Relaxed surfaces of SrZrSe3 (Pnma)

Miller indices refer to the conventional cell with roughly a = 8.9 Å, b = 4.0 Å, c = 14.6 Å. A slab's termination, or an adsorbate's site, needn't be the most stable one. Unless it was free, the lattice is the bulk crystal's, which may come from another functional.

A (101) slab (24 Se, 8 Sr and 8 Zr atoms), relaxed in r2SCAN:
40
Lattice="3.9847 0 0 0 17.1437 0 0 0 30.8939" pbc="T T F"
Se 2.988 1.702 7.779
Se 0.996 6.861 8.741
Se 0.996 15.346 8.935
Sr 0.996 3.674 9.032
Zr 2.988 0.01 9.61
Sr 2.988 13.341 10.311
Zr 2.988 7.105 10.479
Se 2.988 9.973 10.464
Se 0.996 1.324 10.919
Se 2.988 4.587 11.207
Se 2.988 15.766 12.252
Se 0.996 7.389 12.405
Zr 0.996 10.034 12.377
Se 0.996 12.676 12.452
Zr 0.996 0.091 13.357
Sr 0.996 4.332 13.646
Se 2.988 1.764 14.09
Se 2.988 10.019 14.213
Sr 2.988 13.5 14.736
Se 2.988 6.082 15.344
Se 0.996 15.835 15.55
Sr 0.996 8.417 16.158
Se 0.996 11.898 16.681
Se 0.996 3.01 16.804
Sr 2.988 0.442 17.248
Zr 2.988 4.683 17.536
Se 2.988 9.241 18.442
Zr 2.988 11.883 18.517
Se 2.988 14.528 18.489
Se 0.996 6.152 18.642
Se 0.996 0.186 19.687
Se 2.988 3.45 19.975
Se 0.996 11.944 20.429
Zr 0.996 14.812 20.415
Sr 0.996 8.576 20.583
Zr 0.996 4.763 21.284
Sr 2.988 1.1 21.862
Se 2.988 6.571 21.959
Se 2.988 15.056 22.153
Se 0.996 3.071 23.115

A (001) slab (12 Se, 4 Sr and 4 Zr atoms), relaxed in r2SCAN:
20
Lattice="3.9847 0 0 0 9.0463 0 0 0 29.0182" pbc="T T F"
Se 0.996 7.416 7.744
Sr 2.988 0.322 8.773
Se 2.988 4.291 9.186
Zr 0.996 6.019 9.856
Se 0.996 1.482 10.773
Se 2.988 7.452 11.104
Zr 2.988 3.077 11.728
Se 0.996 4.734 12.394
Sr 0.996 8.492 13.457
Se 2.988 1.921 14.038
Se 2.988 6.444 14.981
Sr 0.996 3.969 15.561
Se 0.996 0.211 16.624
Zr 2.988 7.601 17.291
Se 2.988 2.929 17.915
Se 0.996 6.005 18.245
Zr 0.996 1.496 19.162
Se 2.988 8.814 19.832
Sr 2.988 4.845 20.245
Se 0.996 2.893 21.274

A (100) slab (24 Se, 8 Sr and 8 Zr atoms), relaxed in r2SCAN with the first 22 atoms held:
40
Lattice="3.9847 0 0 0 14.5627 0 0 0 33.7732" pbc="T T F"
Se 2.988 13.006 12.223
Se 0.996 1.557 12.504
Sr 2.988 9.889 12.902
Se 0.996 7.5 13.821
Zr 0.996 13.745 13.916
Se 2.988 4.113 14.258
Se 0.996 11.394 14.992
Zr 2.988 6.463 15.334
Se 2.988 0.219 15.429
Sr 0.996 2.608 16.348
Se 2.988 8.838 16.746
Se 0.996 5.725 17.027
Sr 2.988 11.955 17.425
Se 0.996 14.344 18.344
Zr 0.996 8.099 18.439
Se 2.988 3.168 18.781
Se 0.996 10.45 19.515
Zr 2.988 0.818 19.857
Se 2.988 7.062 19.952
Sr 0.996 4.674 20.871
Se 2.988 13.006 21.269
Se 0.996 1.557 21.55
Se 2.988 9.27 7.611
Sr 2.988 12.122 9.14
Zr 0.996 8.4 9.179
Se 0.996 14.445 9.169
Se 2.988 3.354 9.852
Se 2.988 7.033 10.419
Zr 2.988 1.053 10.724
Se 0.996 10.428 10.676
Sr 0.996 4.697 11.822
Sr 2.988 9.866 21.951
Zr 0.996 13.51 23.05
Se 2.988 4.134 23.097
Se 0.996 7.53 23.355
Se 0.996 11.209 23.921
Se 2.988 0.118 24.604
Sr 0.996 2.441 24.633
Zr 2.988 6.163 24.594
Se 0.996 5.292 26.163
